Relaxed structures: V3Ru

In V3Ru, every V atom was replaced by Cr, Mo, Hf or W. Each began in the structure of V3Ru, and the atoms and the lattice relaxed within its symmetry.

V3Ru (Immm), relaxed in optPBE-vdW (VASP):
{"group": "Immm", "cell": {"a": 2.985, "b": 4.219, "c": 8.525}, "sites": [["Ru", "2c", 0, 0, 0.5], ["V", "2a", 0, 0, 0], ["V", "4j", 0, 0.5, 0.2502]]}

Cr3Ru (Immm), relaxed in PBEsol (our DFT code):
{"group": "Immm", "cell": {"a": 2.851, "b": 4.111, "c": 8.063}, "sites": [["Cr", "2a", 0, 0, 0], ["Cr", "4j", 0, 0.5, 0.2641], ["Ru", "2c", 0, 0, 0.5]]}

Cr3Ru (Immm), relaxed in optPBE-vdW (VASP):
{"group": "Immm", "cell": {"a": 2.887, "b": 4.161, "c": 8.172}, "sites": [["Cr", "2a", 0, 0, 0], ["Cr", "4j", 0, 0.5, 0.2641], ["Ru", "2c", 0, 0, 0.5]]}

Cr3Ru (Immm), relaxed in HSE06 (our DFT code):
{"group": "Immm", "cell": {"a": 2.853, "b": 4.078, "c": 8.103}, "sites": [["Cr", "2a", 0, 0, 0], ["Cr", "4j", 0, 0.5, 0.2628], ["Ru", "2c", 0, 0, 0.5]]}

Mo3Ru (Immm), unstable to distortion according to a learned potential, relaxed in optPBE-vdW (VASP):
{"group": "Immm", "cell": {"a": 3.149, "b": 4.466, "c": 8.829}, "sites": [["Mo", "2a", 0, 0, 0], ["Mo", "4j", 0, 0.5, 0.2604], ["Ru", "2c", 0, 0, 0.5]]}

Hf3Ru (Immm), relaxed in r2SCAN (our DFT code):
{"group": "Immm", "cell": {"a": 3.292, "b": 4.832, "c": 9.781}, "sites": [["Hf", "2a", 0, 0, 0], ["Hf", "4j", 0, 0.5, 0.2208], ["Ru", "2c", 0, 0, 0.5]]}

Hf3Ru (Immm), relaxed in PBEsol (our DFT code):
{"group": "Immm", "cell": {"a": 3.262, "b": 4.792, "c": 9.661}, "sites": [["Hf", "2a", 0, 0, 0], ["Hf", "4j", 0, 0.5, 0.2235], ["Ru", "2c", 0, 0, 0.5]]}

Hf3Ru (Immm), relaxed in optPBE-vdW (VASP):
{"group": "Immm", "cell": {"a": 3.305, "b": 4.855, "c": 9.803}, "sites": [["Hf", "2a", 0, 0, 0], ["Hf", "4j", 0, 0.5, 0.2221], ["Ru", "2c", 0, 0, 0.5]]}

Hf3Ru (Immm), relaxed in HSE06 (our DFT code):
{"group": "Immm", "cell": {"a": 3.289, "b": 4.837, "c": 9.88}, "sites": [["Hf", "2a", 0, 0, 0], ["Hf", "4j", 0, 0.5, 0.2187], ["Ru", "2c", 0, 0, 0.5]]}

W3Ru (Immm), unstable to distortion according to a learned potential, relaxed in optPBE-vdW (VASP):
{"group": "Immm", "cell": {"a": 3.154, "b": 4.504, "c": 8.903}, "sites": [["Ru", "2c", 0, 0, 0.5], ["W", "2a", 0, 0, 0], ["W", "4j", 0, 0.5, 0.2579]]}

W3Ru (Immm), held on the lattice of V3Ru, relaxed in r2SCAN (our DFT code):
{"group": "Immm", "cell": {"a": 2.965, "b": 4.185, "c": 8.486}, "sites": [["Ru", "2c", 0, 0, 0.5], ["W", "2a", 0, 0, 0], ["W", "4j", 0, 0.5, 0.2573]]}

W3Ru (Immm), held on the lattice of V3Ru, relaxed in PBEsol (our DFT code):
{"group": "Immm", "cell": {"a": 2.945, "b": 4.168, "c": 8.413}, "sites": [["Ru", "2c", 0, 0, 0.5], ["W", "2a", 0, 0, 0], ["W", "4j", 0, 0.5, 0.257]]}

W3Ru (Immm), held on the lattice of V3Ru, relaxed in optPBE-vdW (VASP):
{"group": "Immm", "cell": {"a": 2.985, "b": 4.219, "c": 8.525}, "sites": [["Ru", "2c", 0, 0, 0.5], ["W", "2a", 0, 0, 0], ["W", "4j", 0, 0.5, 0.2569]]}

W3Ru (Immm), held on the lattice of V3Ru, relaxed in HSE06 (our DFT code):
{"group": "Immm", "cell": {"a": 2.944, "b": 4.119, "c": 8.549}, "sites": [["Ru", "2c", 0, 0, 0.5], ["W", "2a", 0, 0, 0], ["W", "4j", 0, 0.5, 0.2583]]}
